Relaxed point defects in BaSAc4P4 (I4/m)

Each is one defect in a periodic cell, named by the atoms that it adds and removes. Nearby atoms may have rearranged, and its site needn't be the most stable one. Unless it was free, the lattice is the bulk crystal's, which may come from another functional.

S in place of one Ba atom (Ac20Ba4P20S6, charge -1, atomic moments summing to 0.5 μB), loosely relaxed in r2SCAN:
50
Lattice="0 10.0323 0 -10.0323 0 0 -5.0162 5.0162 15.7918" pbc="T T T"
Ac -3.919 2.035 0.007
Ac -1.973 6.19 -0.001
S -1.48 9.189 0.424
Ac -7.025 1.048 3.126
P -3.919 1.928 3.146
Ac -11.02 3.019 3.118
Ba -5.011 5.049 3.141
Ac -9.031 7.077 3.132
P -6.097 8.142 3.142
Ac -2.975 9.032 3.074
P -8.103 3.989 3.16
P -1.921 6.077 3.176
S -9.922 10.089 3.303
P -11.07 3.141 6.316
Ac -8.049 4.006 6.288
S -5.005 5.046 6.292
Ac -11.993 6.08 6.297
P -8.964 6.938 6.323
Ac -6.05 8.092 6.284
P -3.097 8.999 6.295
P -6.891 11.124 6.326
Ac -3.951 12.025 6.289
Ba -10.02 10.059 6.353
Ba -4.997 5.049 9.446
Ac -11.067 3.082 9.474
P -8.119 3.986 9.474
P -11.922 6.106 9.473
Ac -8.977 7.022 9.479
P -6.065 8.164 9.461
Ac -3.03 9.015 9.471
S -10.014 10.057 9.504
Ac -6.972 11.098 9.474
P -3.947 11.958 9.463
Ac -7.991 4.032 12.599
S -4.999 5.047 12.557
P -8.936 6.95 12.634
P -13.119 8.996 12.608
Ba -10.023 10.07 12.649
P -6.922 11.137 12.633
Ac -14.019 12.067 12.639
P -11.101 13.168 12.611
Ac -12.039 6.062 12.667
Ac -6.011 8.041 12.651
P -8.52 13.99 15.71
P -11.824 6.117 15.784
P -6.068 8.298 15.776
Ac -13.037 8.899 15.784
S -10.033 10.028 15.789
P -13.959 11.748 15.779
Ac -11.251 13.088 15.787

S in place of one Ac atom (Ac19Ba5P20S6, charge +1), loosely relaxed in r2SCAN:
50
Lattice="0 10.0323 0 -10.0323 0 0 -5.0162 5.0162 15.7918" pbc="T T T"
P -6.825 0.79 0.005
P -0.745 3.283 0.111
P -8.902 6.543 0.116
S -8.845 4.356 0.619
P -8.256 4.026 2.793
Ac -6.992 0.974 3.059
P -3.997 1.912 3.138
Ba -5.042 5.016 3.086
P -6.08 8.101 3.139
Ac -3.036 9.003 3.144
S -10.033 10.047 3.133
Ac -1.132 3.067 3.215
P -1.909 6.078 3.169
Ac -9.02 7.044 3.224
P -6.952 11.144 6.233
P -11.081 3.113 6.297
S -5.065 5.017 6.275
Ac -12.036 6.061 6.339
P -8.984 6.913 6.31
Ac -6.065 8.069 6.301
P -3.121 8.985 6.258
Ba -10.036 10.042 6.318
Ac -4.003 12.012 6.313
Ac -8.084 3.992 6.397
P -8.116 3.969 9.429
P -6.087 8.132 9.444
Ac -3.014 8.98 9.428
Ac -11.076 3.043 9.492
Ba -4.995 5.024 9.476
P -11.918 6.045 9.473
Ac -8.997 7.009 9.498
S -9.994 10.03 9.469
Ac -6.993 11.067 9.459
P -3.96 11.951 9.452
P -13.139 8.952 12.426
Ac -5.969 8.082 12.573
P -6.883 11.093 12.623
Ac -13.942 11.877 12.565
P -11.068 13.121 12.625
Ac -8.018 14.017 12.616
S -4.979 5.001 12.663
Ac -12.013 6.077 12.686
P -8.905 6.929 12.669
Ba -10.066 9.992 12.673
Ba -14.954 5.096 15.784
Ac -9.137 6.99 15.785
S -9.729 10.058 15.789
Ac -6.986 11.127 15.786
Ac -10.938 12.95 15.763
P -8.027 14.059 15.78

S in place of one Ac atom (Ac19Ba5P20S6, charge -1), loosely relaxed in r2SCAN:
50
Lattice="0 10.0323 0 -10.0323 0 0 -5.0162 5.0162 15.7918" pbc="T T T"
Ba -9.956 0.158 0
Ac -4.068 2.021 0.014
S -4.782 5.092 -0.002
Ac -5.921 7.959 0.003
P -3.041 9.035 0.013
P -9.024 7.126 0.067
Ac -6.981 1.08 3.113
Ba -5.048 4.991 3.115
Ac -3 8.997 3.142
S -9.988 10.027 3.148
P -3.935 1.907 3.169
Ac -10.997 3.065 3.168
P -1.859 6.07 3.168
Ac -8.921 6.895 3.243
P -6.038 8.114 3.182
P -8.119 3.939 3.362
P -11.094 3.101 6.332
S -4.977 5.01 6.321
Ac -12.002 6.043 6.329
P -8.97 6.931 6.349
Ac -6.041 8.053 6.313
P -3.087 8.972 6.288
Ba -10.007 10.04 6.314
P -6.9 11.055 6.32
Ac -3.962 12.01 6.312
Ac -8.026 3.954 6.356
Ac -3.018 8.989 9.417
Ac -11.074 3.033 9.497
P -8.118 3.96 9.509
Ba -5.003 5.019 9.493
P -11.923 6.044 9.473
Ac -8.98 6.986 9.505
P -6.074 8.12 9.463
S -10.015 10.024 9.475
Ac -6.99 11.067 9.47
P -3.967 11.942 9.473
P -13.138 8.907 12.39
S -5.019 5.036 12.647
P -8.977 6.925 12.638
Ac -6.036 8.09 12.633
P -6.963 11.113 12.59
Ac -14.012 11.897 12.643
P -11.095 13.101 12.631
Ac -8.046 14.024 12.637
Ac -12.009 6.045 12.687
Ba -10.084 10 12.678
S -14.067 10.132 15.186
P -11.817 5.846 15.78
P -6.236 8.124 15.77
Ac -6.978 11.077 15.767

S in place of one Ac atom (Ac19Ba5P20S6, charge -3), loosely relaxed in r2SCAN:
50
Lattice="0 10.0323 0 -10.0323 0 0 -5.0162 5.0162 15.7918" pbc="T T T"
Ba -10.001 0.221 0.006
P -6.852 0.854 0.004
Ac -4.052 1.993 0.002
P -1.24 3.065 0.013
S -4.65 5.055 0.039
P -3.078 8.961 0
P -9.099 7.387 0.089
Ac -7.011 1.061 3.05
Ac -0.997 3.04 3.085
Ba -5.071 4.961 3.091
Ac -3.049 8.963 3.103
P -3.974 1.877 3.195
P -1.897 6.045 3.191
Ac -8.955 6.873 3.175
P -6.076 8.084 3.19
S -10.038 10.018 3.172
P -8.142 3.931 3.366
P -11.111 3.066 6.326
Ac -8.062 3.933 6.342
S -5.006 4.984 6.317
Ac -12.009 6.021 6.312
P -8.986 6.917 6.333
Ac -6.062 8.047 6.307
P -3.103 8.94 6.262
Ba -10.029 10.016 6.31
P -6.929 11.039 6.34
Ac -3.985 11.978 6.3
P -11.942 6.029 9.439
P -6.111 8.104 9.448
Ac -3.048 8.979 9.43
Ac -11.085 3.045 9.487
P -8.117 3.945 9.51
Ba -5.013 5.016 9.497
Ac -9.005 6.982 9.512
S -10.024 10.021 9.5
Ac -6.995 11.048 9.505
P -3.971 11.942 9.461
P -13.166 8.845 12.339
S -5.039 5.018 12.628
P -8.985 6.92 12.612
P -6.93 11.072 12.626
P -11.074 13.146 12.567
Ac -12.03 6.079 12.728
Ac -6.017 8.069 12.708
Ac -13.983 11.921 12.696
Ac -8.064 13.998 12.677
Ba -10.179 9.993 12.771
S -13.11 10.66 15.189
Ac -6.895 11.032 15.784
Ac -11.088 12.935 15.767

S in place of one Ac atom (Ac19Ba5P20S6, charge -2, atomic moments summing to 0.5 μB), loosely relaxed in r2SCAN:
50
Lattice="0 10.0323 0 -10.0323 0 0 -5.0162 5.0162 15.7918" pbc="T T T"
Ba -9.991 0.212 0.004
P -6.829 0.83 0.006
Ac -4.088 2.007 0
P -1.304 3.044 0.007
S -4.716 5.094 0.007
P -3.068 9.009 0.007
P -9.047 7.381 0.068
Ac -6.994 1.063 3.098
Ba -5.049 4.978 3.103
Ac -3.015 8.981 3.122
P -3.958 1.891 3.183
Ac -11.012 3.047 3.15
P -1.867 6.05 3.173
Ac -8.935 6.884 3.195
P -6.05 8.091 3.181
S -10.018 10.031 3.166
P -8.126 3.928 3.357
P -11.101 3.079 6.332
Ac -8.04 3.945 6.346
S -4.989 4.998 6.316
Ac -11.998 6.034 6.324
P -8.969 6.924 6.325
Ac -6.044 8.051 6.308
P -3.089 8.952 6.265
Ba -10.009 10.024 6.315
P -6.907 11.048 6.328
Ac -3.967 11.992 6.313
Ac -3.026 8.977 9.425
Ac -11.07 3.037 9.492
P -8.107 3.958 9.512
Ba -4.989 5.016 9.494
P -11.917 6.024 9.453
Ac -8.988 6.986 9.496
P -6.092 8.106 9.454
S -10.016 10.024 9.482
Ac -6.98 11.057 9.484
P -3.96 11.934 9.47
P -13.136 8.853 12.36
S -5.031 5.03 12.633
P -8.976 6.913 12.619
P -6.946 11.09 12.6
P -11.087 13.097 12.615
Ac -12.016 6.063 12.684
Ac -5.996 8.092 12.66
Ba -10.097 9.988 12.7
Ac -13.989 11.906 12.697
Ac -8.038 14.003 12.664
S -13.883 10.372 15.249
Ac -6.873 11.068 15.773
Ac -10.974 12.968 15.784

P in place of one Ba atom (Ac20Ba4P21S5, charge +1), loosely relaxed in r2SCAN:
50
Lattice="0 10.0323 0 -10.0323 0 0 -5.0162 5.0162 15.7918" pbc="T T T"
P -6.767 1.058 0.002
Ac -3.903 2.039 0.004
Ac -8.113 3.773 0.002
S -5.098 5.107 0
Ac -2.069 5.99 0.005
Ac -6.171 8.114 -0.001
Ac -7.028 1.024 3.12
P -3.957 1.876 3.144
Ac -1.034 2.992 3.116
P -8.144 3.991 3.105
P -6.08 8.121 3.084
Ba -5.041 5.014 3.154
P -1.928 6.071 3.167
Ac -9.047 7.033 3.246
Ac -2.985 8.996 3.234
S -10.057 9.993 3.184
P -11.102 3.106 6.316
Ac -8.074 3.967 6.302
S -5.032 5.017 6.309
Ac -12.025 6.032 6.337
P -8.987 6.917 6.315
Ac -6.072 8.061 6.324
P -3.123 8.97 6.318
Ba -10.043 10.033 6.329
P -6.936 11.087 6.293
Ac -4.001 12.005 6.312
Ac -11.091 3.044 9.466
P -8.138 3.949 9.467
Ba -5.028 5.014 9.468
P -11.956 6.075 9.507
Ac -9.013 6.992 9.488
P -6.086 8.119 9.472
Ac -3.056 8.981 9.486
S -10.051 10.03 9.487
Ac -7.011 11.048 9.462
P -3.969 11.934 9.48
S -5.041 4.971 12.628
P -8.978 6.894 12.649
Ba -10.058 10.031 12.639
P -6.943 11.085 12.634
Ac -4.029 12.044 12.553
Ac -8.007 14.012 12.551
Ac -12.042 6.042 12.68
Ac -6.051 8.012 12.673
P -13.166 9.014 12.686
P -11.093 13.142 12.702
P -6.078 8.204 15.789
P -14.315 12.352 15.789
P -7.648 14.061 15.783
P -5.476 14.201 15.752

P in place of one Ba atom (Ac20Ba4P21S5, charge -1), loosely relaxed in r2SCAN:
50
Lattice="0 10.0323 0 -10.0323 0 0 -5.0162 5.0162 15.7918" pbc="T T T"
P -6.781 1.1 0.013
Ac -3.883 1.947 0.012
P -1.065 3.132 0.021
Ac -8.142 3.9 0.005
S -5.118 5.074 0.007
P -9.231 7.056 0.041
Ac -6.105 8.132 0
P -2.916 8.901 0.065
Ac -7.047 1.046 3.117
Ac -1.032 2.997 3.134
P -8.143 4.003 3.144
Ba -5.043 5.021 3.141
P -6.087 8.146 3.129
P -3.958 1.895 3.176
P -1.934 6.062 3.184
Ac -9.059 7.081 3.197
Ac -2.961 9 3.207
S -10.041 10.051 3.273
P -11.093 3.122 6.35
Ac -8.076 3.984 6.309
S -5.02 5.027 6.266
Ac -12.009 6.058 6.33
P -8.974 6.927 6.334
Ac -6.064 8.085 6.304
P -3.111 8.982 6.344
P -6.921 11.104 6.308
Ac -3.979 12.01 6.323
Ba -10.031 10.052 6.371
Ba -5.009 5.041 9.389
P -6.083 8.148 9.444
Ac -11.083 3.068 9.533
P -8.128 3.971 9.486
P -11.925 6.098 9.486
Ac -8.984 6.989 9.519
Ac -3.055 9.015 9.52
S -10.062 10.053 9.513
Ac -6.999 11.081 9.49
P -3.975 11.953 9.49
S -4.946 5.149 12.407
P -6.98 11.009 12.576
Ac -12.032 6.081 12.695
P -8.952 6.886 12.657
Ac -6.032 8.024 12.654
P -13.158 9.043 12.67
Ba -10.07 10.039 12.654
Ac -4.106 12.144 12.696
P -11.109 13.158 12.702
Ac -7.863 13.999 12.693
P -5.626 13.799 15.29
Ac -7.102 10.959 15.762

P in place of one Ba atom (Ac20Ba4P21S5, charge -3), relaxed in r2SCAN:
50
Lattice="0 10.0323 0 -10.0323 0 0 -5.0162 5.0162 15.7918" pbc="T T T"
P -6.698 1.018 0.001
P -1.229 3.59 0.022
Ac -1.956 6.26 0.011
P -3.241 8.926 0.002
Ac -1.001 2.923 3.027
Ba -4.991 4.965 3.093
Ac -8.989 6.993 3.076
Ac -2.97 8.977 3.08
Ac -7.051 10.995 3.051
P -3.927 1.868 3.175
P -8.115 3.907 3.166
P -1.897 6.063 3.203
P -6.047 8.078 3.188
S -9.99 9.925 3.282
P -11.063 3.062 6.292
Ac -8.049 3.92 6.285
S -4.994 4.96 6.273
Ac -11.977 6.006 6.288
P -8.953 6.864 6.331
Ac -6.044 8.025 6.299
P -3.091 8.93 6.321
Ba -10.012 9.983 6.341
P -6.899 11.042 6.311
Ac -3.951 11.945 6.288
Ba -5 4.975 9.441
P -3.936 11.887 9.446
Ac -11.058 3.014 9.489
P -8.111 3.917 9.452
P -11.918 6.034 9.474
Ac -8.967 6.929 9.51
P -6.051 8.081 9.474
Ac -3.037 8.94 9.497
S -10.009 9.991 9.504
Ac -6.96 11.026 9.514
S -4.955 4.886 12.485
P -8.954 6.899 12.615
P -13.12 8.942 12.601
P -6.915 11.094 12.6
P -11.053 13.106 12.597
Ac -12.082 5.985 12.747
Ba -10.004 9.989 12.684
Ac -14.003 12.008 12.702
Ac -7.969 14.012 12.708
Ac -6.018 7.95 12.772
P -5.436 6.656 15.639
Ac -8.85 6.934 15.786
Ac -13.173 8.849 15.779
S -10.117 10.03 15.786
P -13.977 11.877 15.785
Ac -11.14 13.053 15.787

P in place of one Ba atom (Ac20Ba4P21S5, charge -2, atomic moments summing to 0.5 μB), relaxed in r2SCAN:
50
Lattice="0 10.0323 0 -10.0323 0 0 -5.0162 5.0162 15.7918" pbc="T T T"
P -1.22 3.529 0.01
Ac -1.939 6.276 0.002
Ac -0.992 2.924 3.05
Ba -4.984 4.977 3.116
Ac -8.993 6.987 3.104
Ac -2.973 8.979 3.108
Ac -7.06 10.999 3.085
P -3.928 1.873 3.158
P -8.108 3.911 3.157
P -1.897 6.065 3.186
P -6.054 8.086 3.177
S -9.997 9.922 3.286
P -11.071 3.06 6.287
Ac -8.054 3.925 6.29
S -4.994 4.962 6.277
Ac -11.97 6.005 6.291
P -8.946 6.868 6.328
Ac -6.041 8.032 6.306
P -3.093 8.926 6.317
Ba -10.017 9.984 6.345
P -6.906 11.047 6.31
Ac -3.958 11.945 6.293
Ba -5.002 4.976 9.436
Ac -11.055 3.019 9.473
P -8.112 3.916 9.456
P -11.924 6.039 9.476
Ac -8.973 6.929 9.499
P -6.059 8.082 9.484
Ac -3.04 8.943 9.489
S -10.012 9.993 9.504
Ac -6.954 11.027 9.504
P -3.931 11.889 9.452
S -4.964 4.887 12.484
P -8.946 6.895 12.629
P -13.12 8.933 12.616
P -6.913 11.088 12.609
P -11.064 13.103 12.599
Ac -12.079 5.981 12.706
Ac -6.014 7.951 12.747
Ba -9.998 9.993 12.665
Ac -14.007 12.006 12.677
Ac -7.98 14.003 12.669
P -5.404 6.617 15.708
P -11.794 6.044 15.788
Ac -8.942 6.934 15.788
Ac -13.058 8.892 15.784
S -10.07 10.02 15.788
P -13.963 11.818 15.788
Ac -11.145 13.074 15.783
P -8.262 13.984 15.784

P in place of one Ac atom (Ac19Ba5P21S5, charge +2), loosely relaxed in r2SCAN:
50
Lattice="0 10.0323 0 -10.0323 0 0 -5.0162 5.0162 15.7918" pbc="T T T"
Ba -9.975 0.105 0.01
Ac -4.199 1.95 0.027
Ac -2.039 6.137 0.038
Ac -5.935 7.93 0.018
P -3.01 9.024 0
Ac -7.028 1.057 3.125
P -3.909 1.904 3.126
Ba -5.08 4.969 3.122
S -10.02 10.02 3.119
P -1.895 6.068 3.173
P -6.086 8.092 3.152
Ac -3.027 9 3.174
Ac -11.007 3.068 3.259
Ac -8.955 6.848 3.26
P -8.15 3.93 3.369
S -4.989 5.001 6.323
Ac -12.027 6.036 6.323
Ac -6.074 8.056 6.277
P -3.108 8.972 6.344
Ba -10.021 10.035 6.303
P -6.916 11.048 6.338
Ac -4.003 12.021 6.287
P -11.123 3.107 6.354
Ac -8.039 3.955 6.357
P -8.987 6.929 6.362
Ac -3.057 8.993 9.344
Ac -11.081 3.035 9.472
P -8.145 3.957 9.533
Ba -5.038 5.023 9.458
Ac -9.042 6.978 9.468
P -6.059 8.119 9.505
S -10.086 10.018 9.51
Ac -7.031 11.072 9.452
P -3.97 11.906 9.51
P -11.978 6.11 9.578
Ac -6.21 8.069 12.524
Ac -4.048 12.126 12.53
P -6.948 11.08 12.644
P -11.127 13.113 12.649
Ac -8.084 14.01 12.626
S -5.037 5.019 12.666
Ac -12.023 5.962 12.723
P -9.026 6.934 12.686
Ba -10.074 10.04 12.689
P -13.273 9.032 13.065
P -14.116 9.526 14.935
P -5.636 8.317 15.701
P -13.877 11.49 15.7
P -11.874 5.757 15.79
S -9.723 10.009 15.785

P in place of one Ac atom (Ac19Ba5P21S5, charge -2), loosely relaxed in r2SCAN:
50
Lattice="0 10.0323 0 -10.0323 0 0 -5.0162 5.0162 15.7918" pbc="T T T"
Ba -9.937 0.088 0.002
P -6.794 0.823 0.01
Ac -4.028 2.023 0.001
P -1.025 3.248 0.045
S -4.8 5.076 0.007
Ac -5.997 7.946 0
P -3.051 9.055 0.012
P -9.051 6.801 0.062
Ac -6.975 1.077 3.087
Ba -5.051 4.986 3.115
Ac -3.011 8.992 3.132
S -9.99 10.023 3.145
P -3.91 1.913 3.171
Ac -10.983 3.078 3.185
P -1.889 6.067 3.188
Ac -8.944 6.862 3.189
P -6.053 8.104 3.184
P -8.101 3.927 3.391
P -11.092 3.088 6.343
S -4.978 5.008 6.337
Ac -11.99 6.046 6.332
P -8.962 6.93 6.347
Ac -6.044 8.06 6.316
P -3.084 8.965 6.267
Ba -10 10.028 6.302
P -6.898 11.059 6.321
Ac -3.959 12.006 6.325
Ac -8.024 3.958 6.37
Ac -3.013 8.981 9.405
Ac -11.072 3.038 9.509
P -8.109 3.968 9.52
Ba -4.986 5.016 9.524
P -11.91 6.024 9.464
Ac -8.974 6.991 9.51
P -6.07 8.116 9.473
S -10.003 10.029 9.462
Ac -6.979 11.065 9.474
P -3.958 11.934 9.486
P -13.061 8.87 12.347
P -8.931 6.933 12.65
P -6.988 11.123 12.567
P -11.107 13.094 12.637
S -5.002 5.003 12.662
Ac -11.993 6.06 12.704
Ac -5.95 8.166 12.692
Ba -10.074 9.993 12.674
Ac -14.01 11.813 12.703
Ac -8.032 14.022 12.653
P -14.256 9.593 15.195
Ac -7.018 11.126 15.753

P in place of one Ac atom (Ac19Ba5P21S5, charge -4), loosely relaxed in r2SCAN:
50
Lattice="0 10.0323 0 -10.0323 0 0 -5.0162 5.0162 15.7918" pbc="T T T"
Ac -4.073 1.993 0.017
S -4.717 5.118 0.001
Ac -6.027 7.974 0.019
P -3.034 8.99 0.001
P -6.806 0.846 0.052
P -1.367 3.043 0.075
P -8.97 7.21 0.115
Ac -6.978 1.092 3.089
Ac -11.002 3.09 3.141
Ba -5.044 4.998 3.078
Ac -8.947 6.941 3.108
Ac -3.011 9.007 3.101
P -3.954 1.921 3.215
P -1.888 6.088 3.193
P -6.034 8.116 3.211
S -10.019 10.095 3.171
P -8.103 3.96 3.381
S -4.992 5.019 6.325
Ac -11.981 6.05 6.308
Ac -6.059 8.082 6.301
P -3.07 8.978 6.261
Ba -10.015 10.035 6.306
P -6.922 11.078 6.349
Ac -3.967 11.998 6.307
P -11.101 3.09 6.353
Ac -8.054 3.984 6.356
P -8.973 6.941 6.373
P -6.09 8.1 9.426
Ac -3.084 8.972 9.44
Ac -11.106 3.051 9.549
P -8.134 3.961 9.517
Ba -5.014 4.997 9.518
P -11.962 6.042 9.452
S -9.994 10.043 9.466
Ac -6.983 11.063 9.517
P -3.979 11.947 9.472
Ac -9.017 6.988 9.55
P -13.018 8.986 12.34
S -5.059 4.995 12.619
P -6.958 11.107 12.597
P -11.113 13.128 12.636
P -9.042 6.903 12.65
Ac -6.053 8.064 12.676
Ba -10.065 10.005 12.703
Ac -8.068 14.01 12.695
Ac -12.078 6.124 12.797
Ac -13.985 11.799 12.815
P -14.476 8.622 15.033
Ba -14.963 5.228 15.768
Ac -6.817 11.058 15.761

P in place of one Ac atom (Ac19Ba5P21S5, charge +1, atomic moments summing to 0.5 μB), loosely relaxed in r2SCAN:
50
Lattice="0 10.0323 0 -10.0323 0 0 -5.0162 5.0162 15.7918" pbc="T T T"
Ba -9.959 0.089 0.006
P -6.835 0.767 0.003
Ac -4.144 1.961 0.019
S -4.715 5.017 0.002
Ac -1.996 6.114 0.016
Ac -5.951 7.927 0.016
P -3.015 9.029 0.005
Ac -7.016 1.06 3.11
P -3.905 1.903 3.136
Ba -5.069 4.971 3.119
S -10.014 10.014 3.128
Ac -10.994 3.067 3.217
P -1.889 6.066 3.179
Ac -8.948 6.848 3.22
P -6.077 8.096 3.161
Ac -3.028 8.991 3.166
P -8.138 3.929 3.364
P -11.121 3.11 6.343
S -4.992 5.005 6.322
Ac -12.029 6.047 6.328
P -8.992 6.926 6.346
Ac -6.076 8.055 6.289
P -3.113 8.98 6.346
Ba -10.03 10.031 6.311
P -6.922 11.05 6.33
Ac -4 12.023 6.298
Ac -8.044 3.958 6.352
Ac -3.078 8.995 9.378
Ac -11.102 3.041 9.481
P -8.158 3.964 9.528
Ba -5.039 5.019 9.464
Ac -9.042 6.995 9.472
P -6.077 8.121 9.49
S -10.099 10.028 9.514
Ac -7.04 11.071 9.456
P -3.986 11.914 9.495
P -11.983 6.112 9.566
Ac -6.179 8.087 12.559
P -6.96 11.093 12.626
Ac -4.039 12.076 12.564
P -11.125 13.117 12.645
Ac -8.089 14.01 12.638
S -5.041 5.022 12.656
Ac -12.033 5.991 12.736
P -9.031 6.928 12.666
Ba -10.09 10.032 12.701
P -13.295 9.038 13.015
P -13.967 9.409 15.075
P -5.74 8.301 15.668
P -13.922 11.53 15.677

Ba in place of one S atom (Ac20Ba6P20S4, charge +2, atomic moments summing to 0.5 μB), relaxed in r2SCAN:
50
Lattice="0 10.0323 0 -10.0323 0 0 -5.0162 5.0162 15.7918" pbc="T T T"
P -6.912 1.091 0.036
Ac -3.929 1.984 0.012
S -5.015 5.085 0.005
P -1.034 3.16 0.06
P -9.021 7.104 0.135
P -2.962 9.058 0.163
Ba -10.472 9.065 2.203
Ba -4.96 4.964 3.137
Ac -6.877 1.069 3.194
P -3.887 1.883 3.181
Ac -1.085 3.175 3.195
P -8.062 3.765 3.189
P -1.861 6.26 3.157
P -6.33 8.062 3.178
Ac -8.822 6.47 3.332
Ac -3.592 8.892 3.309
S -5.009 5.034 6.233
P -11.085 3.13 6.312
P -8.974 6.909 6.34
P -3.133 8.992 6.319
Ba -10.038 10.054 6.344
P -6.909 11.078 6.322
Ac -8.053 3.917 6.409
Ac -11.998 6.095 6.355
Ac -6.118 8.068 6.425
Ac -3.963 12.014 6.367
Ba -5.009 5.041 9.34
Ac -11.074 3.068 9.479
P -8.129 3.974 9.501
P -11.926 6.105 9.467
Ac -8.988 7.009 9.493
P -6.079 8.155 9.491
Ac -3.027 9.018 9.484
S -10.037 10.055 9.458
Ac -6.99 11.098 9.482
P -3.953 11.962 9.493
S -5.008 5.024 12.337
Ac -8.052 4.009 12.589
Ac -11.921 6.113 12.564
Ac -6.065 8.169 12.567
Ba -10.023 10.073 12.626
P -6.916 11.142 12.646
Ac -13.997 12.031 12.588
P -8.94 6.956 12.671
P -13.14 9.003 12.669
P -11.081 13.176 12.675
Ba -4.892 5.32 15.152
Ac -13.05 9.028 15.769
Ac -6.999 11.11 15.757
Ac -11.107 13.13 15.771

Ba in place of one S atom (Ac20Ba6P20S4, charge +4), loosely relaxed in r2SCAN:
50
Lattice="0 10.0323 0 -10.0323 0 0 -5.0162 5.0162 15.7918" pbc="T T T"
S -4.952 5.026 0.026
P -6.901 1.005 0.094
P -8.957 6.899 0.076
P -0.981 2.905 0.216
P -2.904 9.065 0.196
Ba -0.844 10.459 2.336
Ba -5.085 4.988 3.135
Ac -6.711 1.141 3.189
P -3.718 1.864 3.153
P -8.184 3.793 3.162
P -1.949 6.391 3.176
Ac -8.938 6.723 3.188
P -6.346 8.102 3.169
Ac -1.201 3.636 3.289
Ac -3.605 8.813 3.3
S -5.004 5.028 6.219
P -11.082 3.111 6.273
P -8.994 6.911 6.277
P -3.116 8.994 6.293
P -6.92 11.073 6.266
Ac -8.056 3.931 6.369
Ac -12.024 6.125 6.424
Ac -6.136 8.047 6.412
Ba -10.028 10.022 6.442
Ac -3.94 12.002 6.38
Ba -5.003 4.993 9.336
Ac -11.061 3.031 9.491
P -8.122 3.934 9.475
P -11.913 6.071 9.477
Ac -8.976 6.971 9.487
P -6.072 8.123 9.487
Ac -3.031 8.974 9.493
S -10.018 10.027 9.477
Ac -6.969 11.069 9.492
P -3.93 11.905 9.47
S -5.005 4.996 12.332
Ac -11.932 6.06 12.556
P -8.938 6.896 12.647
Ac -6.042 8.046 12.574
Ba -10.002 10.021 12.639
Ac -13.957 11.926 12.558
Ac -8.033 13.989 12.569
P -13.136 8.934 12.659
P -6.887 11.08 12.68
P -11.07 13.145 12.672
Ba -14.806 4.885 15.144
Ac -8.954 7 15.727
Ac -11.063 13.032 15.748
Ac -13.061 8.902 15.766
Ac -6.963 11.132 15.753

Ba in place of one S atom (Ac20Ba6P20S4, charge -2), relaxed in r2SCAN:
50
Lattice="0 10.0323 0 -10.0323 0 0 -5.0162 5.0162 15.7918" pbc="T T T"
Ac -6.069 8.085 -0.001
Ac -6.849 1.068 3.134
P -3.98 1.957 3.144
Ac -1.119 3.224 3.133
P -8.101 3.965 3.146
Ba -5.022 5.016 3.141
P -1.944 6.068 3.132
Ac -8.928 6.809 3.138
P -6.065 8.076 3.134
Ac -3.197 8.964 3.139
Ba -10.039 10.031 3.143
P -11.09 3.101 6.304
Ac -8.083 3.956 6.285
S -5.029 5.012 6.298
Ac -11.99 6.083 6.284
P -8.985 6.942 6.288
Ac -6.075 8.089 6.285
P -3.115 8.971 6.32
P -6.928 11.09 6.316
Ac -3.976 11.98 6.279
Ba -10.045 10.033 6.415
Ac -11.087 3.065 9.449
Ba -5.019 5.021 9.442
Ac -8.995 6.974 9.448
Ac -3.069 8.992 9.441
Ac -6.99 11.07 9.437
P -8.13 3.957 9.459
P -11.956 6.082 9.451
P -6.088 8.114 9.465
S -10.03 10.037 9.478
P -3.961 11.949 9.467
S -5.029 5.011 12.59
Ac -11.993 6.057 12.625
P -8.973 6.934 12.602
Ac -6.067 8.073 12.618
P -13.139 8.968 12.618
Ba -10.042 10.028 12.628
P -6.931 11.092 12.608
Ac -14.006 11.985 12.617
P -11.1 13.133 12.601
Ac -8.07 14.012 12.627
Ba -5.017 5.016 15.652
P -11.945 6.077 15.745
P -8.134 13.987 15.749
Ac -8.986 6.96 15.784
P -6.077 8.107 15.775
Ac -13.103 8.965 15.784
S -10.035 10.036 15.775
Ac -6.977 11.092 15.783
P -14.003 11.947 15.762

Ba in place of one S atom (Ac20Ba6P20S4, charge +3, atomic moments summing to 0.3 μB), loosely relaxed in r2SCAN:
50
Lattice="0 10.0323 0 -10.0323 0 0 -5.0162 5.0162 15.7918" pbc="T T T"
Ac -3.936 1.985 0.004
S -5.022 5.076 0.017
P -6.948 1.069 0.069
P -1.032 3.118 0.084
P -9.025 7.105 0.152
P -2.943 9.056 0.165
Ba -10.427 9.188 2.255
Ba -4.966 4.962 3.14
Ac -6.827 1.079 3.21
P -3.862 1.879 3.184
Ac -1.102 3.224 3.204
P -8.069 3.756 3.172
P -1.853 6.298 3.175
P -6.336 8.074 3.174
Ac -8.822 6.463 3.314
Ac -3.591 8.886 3.29
S -5.023 5.037 6.223
P -11.091 3.15 6.316
P -8.978 6.918 6.327
P -3.126 8.989 6.302
P -6.907 11.08 6.327
Ac -8.049 3.915 6.404
Ac -11.996 6.103 6.376
Ac -6.12 8.067 6.416
Ba -10.031 10.063 6.367
Ac -3.954 12.016 6.368
Ba -5.008 5.037 9.321
Ac -11.081 3.054 9.483
P -8.137 3.979 9.486
P -11.916 6.105 9.482
Ac -8.982 7.014 9.493
P -6.076 8.167 9.482
Ac -3.027 9.012 9.481
S -10.026 10.058 9.464
Ac -6.99 11.11 9.485
P -3.948 11.944 9.491
S -5.005 5.024 12.304
Ac -6.08 8.152 12.549
Ac -11.931 6.109 12.559
Ba -10.028 10.066 12.632
Ac -13.991 12.025 12.576
Ac -8.064 14.021 12.576
P -8.944 6.935 12.673
P -13.157 8.988 12.674
P -6.905 11.129 12.658
P -11.088 13.187 12.675
Ba -4.918 5.265 15.101
Ac -13.056 9.007 15.767
Ac -6.992 11.115 15.769
Ac -11.115 13.122 15.763
